Relaxed structures: Al0.5625Ga0.4375As0.4375Sb0.5625/In0.125Al0.625Ga0.25As0.5Sb0.5 on InP(001)

Each layer is strained to the substrate's lattice, and an alloy is one quasirandom cell.

A superlattice of the two layers (Al29As20Ga16In3Sb28), relaxed in r2SCAN:
96
Lattice="8.3226 0 0 0 8.3226 0 0 0 35.9473" pbc="T T T"
Ga 0.063 0.044 0.74
Al 8.311 4.085 0.68
Al 4.174 4.183 0.849
Ga 4.046 8.302 0.89
As 1.997 0.007 2.269
Sb 2.02 4.16 2.324
Sb 6.276 8.303 2.307
Sb 6.307 4.177 2.358
Al 1.96 1.954 3.767
Al 1.955 6.375 3.771
Ga 6.349 2.063 3.876
Al 6.378 6.257 3.941
As 0.034 2.042 5.299
Sb 4.131 2.047 5.262
As 0.06 6.285 5.34
Sb 4.119 6.287 5.307
Al 0.1 4.15 6.63
Al 0.012 0.017 6.738
Al 4.025 4.14 6.813
Ga 4.166 0.036 6.893
As 2.041 0.028 8.164
As 6.291 0.026 8.168
As 2.008 4.131 8.184
Sb 6.274 4.149 8.185
Al 2.06 6.256 9.473
Ga 1.993 2.059 9.589
Ga 6.254 6.369 9.603
Ga 6.344 1.969 9.676
As 0.039 2.026 11.085
Sb 4.137 2.041 11.114
Sb 0.033 6.281 11.106
Sb 4.123 6.292 11.11
Al 0.012 4.04 12.477
Ga 0.092 0.092 12.613
Al 4.165 4.164 12.641
Ga 4.041 0.011 12.756
Sb 6.284 0.033 14.149
Sb 6.312 4.136 14.133
Sb 2.026 4.154 14.144
As 2.008 0.027 14.158
Al 1.971 1.983 15.638
Al 1.961 6.358 15.608
Ga 6.347 2.091 15.745
Al 6.383 6.239 15.692
Sb 4.136 2.077 17.14
As 0.031 6.256 17.133
Sb 4.155 6.269 17.101
As 0.036 2.081 17.16
Al 0.079 4.182 18.529
Ga 8.32 8.319 18.517
Ga 4.202 0.01 18.689
Al 4.057 4.179 18.689
As 2.03 4.239 20.025
Sb 6.266 4.152 20.122
Sb 2.048 8.26 20.119
Sb 6.313 0.028 20.207
Al 2.071 6.099 21.596
In 2.012 2.215 21.677
Al 6.239 6.221 21.728
Al 6.345 2.125 21.803
Sb 0.038 6.114 23.229
Sb 4.213 2.109 23.349
As 8.277 2.24 23.265
Sb 4.111 6.197 23.278
In 0.082 0.103 24.722
Ga 4.049 8.304 24.841
Al 8.321 4.067 24.867
Al 4.166 4.166 24.964
As 2.121 0.026 26.344
Sb 6.179 0.008 26.35
As 2.051 4.128 26.268
As 6.278 4.122 26.277
Al 1.999 6.22 27.62
Ga 2.091 2.098 27.716
Al 6.356 6.098 27.712
Al 6.236 2.199 27.809
As 0.03 2.117 29.116
As 4.136 2.154 29.139
As 0.037 6.194 29.104
Sb 4.157 6.189 29.142
Ga -0.001 8.315 30.412
Ga 4.186 0.116 30.498
Al 0.09 4.16 30.546
Al 4.06 4.055 30.687
Sb 6.28 0.046 32.05
As 2.036 4.189 32.041
Sb 2.068 8.274 31.978
Sb 6.277 4.107 32.135
Al 2.086 6.142 33.499
Al 6.221 6.271 33.616
In 1.984 2.136 33.654
Al 6.369 2.042 33.766
Sb 0.03 6.249 35.124
Sb 4.114 6.252 35.184
Sb 4.218 2.064 35.281
As 8.273 2.055 35.279
